Relaxed structures: P63/mmc BN(0001) on R-3c TeO3(0001)

8 cells of BN(0001) on 2 of TeO3(0001), with [11-20] along [2-1-10]; the film is strained by −2.4% and −2.4% in the plane and −1.5% along its normal. The learned potential PET-MAD placed the film on the substrate, for up to three pairs of terminations. DFT then relaxed up to 6 Å on each side of the interface, with the rest of the substrate held and the rest of the film rigid, and the same atoms of each slab alone.

The interface (48 B, 48 N, 54 O and 18 Te atoms), relaxed in r2SCAN+rVV10:
168
Lattice="2.4415 4.2288 0 -7.3246 4.2288 0 0 0 53.76" pbc="T T F"
O -3 1.966 7.384
O 0.351 1.129 7.755
O 1.716 4.545 7.952
Te -2.31 1.37 8.934
Te -5.026 5.646 8.918
O -0.688 4.101 9.789
O -5.611 4.107 9.865
O -3.314 5.719 9.944
O -3.275 2.679 10.005
O 1.573 2.761 10.05
O -0.813 1.506 10.118
Te -2.426 6.992 11.098
Te 0.011 2.85 11.193
O 0.746 1.42 12.231
O -1.587 2.915 12.213
O -4.025 4.127 12.179
O 0.855 4.203 12.216
O -1.706 5.593 12.192
O -4.025 7.141 12.184
Te -7.307 4.229 13.335
Te -2.459 4.228 13.334
O -0.877 1.299 14.42
O -3.128 2.819 14.42
O -5.761 4.339 14.42
O -0.878 4.339 14.42
O -3.319 5.528 14.42
O -5.57 7.048 14.42
Te -2.442 1.41 15.507
Te -4.883 5.638 15.507
O 0.877 1.52 16.594
O -1.564 2.709 16.594
O -4.197 4.229 16.594
O 0.686 4.229 16.594
O -1.564 5.749 16.594
O -4.005 6.938 16.594
Te -4.883 2.819 17.681
Te 0 2.819 17.681
O -0.687 1.41 18.767
O -3.319 2.929 18.767
O 1.564 2.929 18.767
O -5.761 4.119 18.767
O -0.878 4.119 18.767
O -3.128 5.638 18.767
Te 0 0 19.854
Te -2.442 4.229 19.854
O -1.755 2.819 20.941
O -4.005 4.339 20.941
O 0.878 4.339 20.941
O -6.447 5.528 20.941
O -1.564 5.528 20.941
O -4.197 7.048 20.941
Te -2.435 1.407 22.009
Te -4.89 5.64 22.056
O -3.267 2.738 23.104
O -0.735 4.256 23.106
O -0.888 1.466 23.162
O 1.526 2.713 23.183
O -5.562 4.227 23.194
O -3.294 5.708 23.153
Te -0.107 2.854 24.221
Te -2.358 6.999 24.21
O -1.646 2.948 25.326
O -4.011 7.02 25.271
O 0.783 4.154 25.446
O -1.642 5.617 25.353
O 0.716 1.541 25.486
O -4.103 4.03 25.456
Te -4.83 8.402 26.204
Te -2.48 4.348 26.535
O -3.481 5.433 27.549
O -1.35 3.61 27.823
O -4.742 8.309 27.965
B -1.574 3.756 29.504
N -2.829 3.065 29.827
B -2.816 1.653 29.882
N -1.598 5.181 29.853
N -1.585 0.943 30.025
N -0.35 3.047 29.953
B -0.364 1.649 30.16
B -4.018 3.753 30.163
B 0.852 3.76 30.165
B -2.798 5.869 30.152
N -4.016 5.162 30.347
N -5.236 3.046 30.356
B -6.464 3.757 30.457
N -6.479 5.178 30.467
B -5.244 5.873 30.455
N -5.261 7.291 30.476
N -2.781 1.625 33.331
N -1.56 3.739 33.334
B -1.562 0.92 33.414
B -2.782 3.035 33.36
B -0.341 3.034 33.414
B -1.561 5.149 33.359
N -0.343 1.625 33.477
B -5.222 3.034 33.505
N -4.001 3.739 33.459
N 0.879 3.74 33.477
B -4.001 5.148 33.505
N -2.78 5.853 33.458
N -6.444 3.739 33.578
B -6.447 5.15 33.551
N -5.223 5.853 33.577
B -5.225 7.264 33.551
N -1.533 0.908 36.735
B -2.754 1.613 36.735
B -0.312 1.613 36.735
N -5.195 3.023 36.735
N -2.754 3.023 36.735
N -0.312 3.023 36.735
B -6.416 3.727 36.735
B -3.974 3.727 36.735
B -1.533 3.727 36.735
B 0.909 3.727 36.735
N -6.416 5.137 36.735
N -3.974 5.137 36.735
N -1.533 5.137 36.735
B -5.195 5.842 36.735
B -2.754 5.842 36.735
N -5.195 7.251 36.735
B -1.533 0.908 39.923
N -2.754 1.613 39.923
N -0.312 1.613 39.923
B -5.195 3.023 39.923
B -2.754 3.023 39.923
B -0.312 3.023 39.923
N -6.416 3.727 39.923
N -3.974 3.727 39.923
N -1.533 3.727 39.923
N 0.909 3.727 39.923
B -6.416 5.137 39.923
B -3.974 5.137 39.923
B -1.533 5.137 39.923
N -5.195 5.842 39.923
N -2.754 5.842 39.923
B -5.195 7.251 39.923
N -1.534 0.897 43.202
B -2.755 1.602 43.201
B -0.314 1.602 43.201
N -5.197 3.011 43.202
N -2.755 3.011 43.202
N -0.314 3.011 43.202
B -6.417 3.716 43.201
B -3.976 3.716 43.201
B -1.534 3.716 43.201
B 0.907 3.716 43.201
N -6.418 5.126 43.202
N -3.976 5.126 43.202
N -1.535 5.126 43.202
B -5.197 5.831 43.201
B -2.755 5.831 43.201
N -5.197 7.24 43.202
B -1.534 0.925 46.479
N -2.755 1.63 46.476
N -0.313 1.63 46.476
B -5.196 3.04 46.479
B -2.754 3.04 46.479
B -0.313 3.04 46.479
N -6.417 3.745 46.476
N -3.975 3.745 46.476
N -1.534 3.745 46.476
N 0.908 3.745 46.476
B -6.417 5.154 46.479
B -3.975 5.154 46.479
B -1.534 5.154 46.479
N -5.196 5.859 46.476
N -2.755 5.859 46.476
B -5.196 7.269 46.479

The slab of R-3c TeO3(0001) alone (54 O and 18 Te atoms), relaxed in r2SCAN+rVV10:
72
Lattice="2.4415 4.2288 0 -7.3246 4.2288 0 0 0 34.56" pbc="T T F"
O -3 1.966 6.959
O 0.351 1.129 7.331
O 1.716 4.545 7.528
Te -2.31 1.37 8.51
Te -5.026 5.646 8.494
O -5.611 4.107 9.44
O -0.688 4.101 9.365
O -3.314 5.719 9.519
O -3.275 2.679 9.58
O 1.573 2.761 9.625
O -0.813 1.506 9.693
Te -2.426 6.992 10.674
Te 0.011 2.85 10.768
O 0.746 1.42 11.807
O -1.587 2.915 11.788
O -4.025 4.127 11.754
O 0.855 4.203 11.791
O -1.706 5.593 11.767
O -4.025 7.141 11.76
Te -7.307 4.229 12.911
Te -2.459 4.228 12.909
O -0.877 1.299 13.996
O -3.128 2.819 13.996
O -5.761 4.339 13.996
O -0.878 4.339 13.996
O -3.319 5.528 13.996
O -5.57 7.048 13.996
Te -2.442 1.41 15.083
Te -4.883 5.638 15.083
O 0.877 1.52 16.169
O -1.564 2.709 16.169
O -4.197 4.229 16.169
O 0.686 4.229 16.169
O -1.564 5.749 16.169
O -4.005 6.938 16.169
Te -4.883 2.819 17.256
Te 0 2.819 17.256
O -0.687 1.41 18.343
O -3.319 2.929 18.343
O 1.564 2.929 18.343
O -5.761 4.119 18.343
O -0.878 4.119 18.343
O -3.128 5.638 18.343
Te 0 0 19.43
Te -2.442 4.229 19.43
O -1.755 2.819 20.516
O -4.005 4.339 20.516
O 0.878 4.339 20.516
O -6.447 5.528 20.516
O -1.564 5.528 20.516
O -4.197 7.048 20.516
Te -2.434 1.408 21.593
Te -4.892 5.639 21.64
O -0.862 1.462 22.696
O -3.291 2.74 22.66
O -0.717 4.251 22.665
O -3.311 5.735 22.728
O 1.513 2.71 22.755
O -5.553 4.219 22.753
Te -4.796 2.776 23.815
Te -0.12 2.844 23.797
O -1.648 2.957 24.81
O -4.051 7.073 24.817
O -1.675 5.58 24.875
O 0.71 1.51 25.027
O 0.784 4.133 25.01
O -4.121 4.036 25.064
Te -4.855 8.416 25.812
Te -2.533 4.394 26.198
O -3.442 5.658 27.079
O -1.681 3.357 27.373
O -7.29 4.215 27.567

The strained slab of P63/mmc BN(0001) alone (48 B and 48 N atoms), relaxed in r2SCAN+rVV10:
96
Lattice="2.4415 4.2288 0 -7.3246 4.2288 0 0 0 30.24" pbc="T T F"
N -5.165 2.993 6.936
N -3.944 5.107 6.936
B -2.723 1.583 7.04
N -2.723 2.993 7.003
B -6.385 3.698 6.988
B -3.943 3.698 6.956
B -1.502 3.697 7.04
N -6.385 5.108 7.019
N -1.502 5.107 7.003
B -5.164 5.812 6.988
B -2.723 5.812 6.956
N -5.165 7.222 7.019
N -1.502 0.879 7.086
B -0.281 1.583 7.073
N -0.281 2.993 7.086
B 0.94 3.698 7.073
N -0.304 1.573 10.34
B -2.745 2.982 10.3
B -0.304 2.982 10.336
N -3.966 3.687 10.273
N -1.525 3.687 10.317
N 0.917 3.687 10.34
B -6.407 5.096 10.313
B -3.966 5.096 10.278
B -1.524 5.097 10.3
B 0.917 5.097 10.336
N -5.187 5.801 10.296
N -2.745 5.801 10.273
N -0.304 5.802 10.317
B -5.187 7.211 10.313
B -2.745 7.211 10.278
N -3.966 7.915 10.296
N -1.51 0.873 13.583
B -2.731 1.578 13.583
B -0.289 1.578 13.583
N -5.173 2.988 13.583
N -2.731 2.988 13.583
N -0.289 2.988 13.583
B -6.393 3.692 13.583
B -3.952 3.692 13.583
B -1.51 3.692 13.583
B 0.931 3.692 13.583
N -6.393 5.102 13.583
N -3.952 5.102 13.583
N -1.51 5.102 13.583
B -5.173 5.807 13.583
B -2.731 5.807 13.583
N -5.173 7.216 13.583
B -1.51 0.873 16.771
N -2.731 1.578 16.771
N -0.289 1.578 16.771
B -5.173 2.988 16.771
B -2.731 2.988 16.771
B -0.289 2.988 16.771
N -6.393 3.692 16.771
N -3.952 3.692 16.771
N -1.51 3.692 16.771
N 0.931 3.692 16.771
B -6.393 5.102 16.771
B -3.952 5.102 16.771
B -1.51 5.102 16.771
N -5.173 5.807 16.771
N -2.731 5.807 16.771
B -5.173 7.216 16.771
B -0.291 1.567 20.049
N -2.733 2.977 20.049
N -0.291 2.977 20.049
B -3.953 3.682 20.049
B -1.512 3.682 20.049
B 0.93 3.682 20.049
N -6.395 5.091 20.049
N -3.953 5.091 20.049
N -1.512 5.091 20.049
N 0.93 5.091 20.049
B -5.174 5.796 20.049
B -2.732 5.796 20.049
B -0.291 5.796 20.049
N -5.174 7.205 20.049
N -2.733 7.205 20.049
B -3.953 7.91 20.049
B -1.511 0.89 23.327
N -2.732 1.595 23.323
N -0.29 1.595 23.323
B -5.173 3.005 23.327
B -2.732 3.005 23.327
B -0.29 3.005 23.327
N -6.394 3.71 23.323
N -3.953 3.71 23.323
N -1.511 3.71 23.323
N 0.93 3.71 23.323
B -6.394 5.119 23.327
B -3.953 5.119 23.327
B -1.511 5.119 23.327
N -5.173 5.824 23.323
N -2.732 5.824 23.323
B -5.173 7.234 23.327
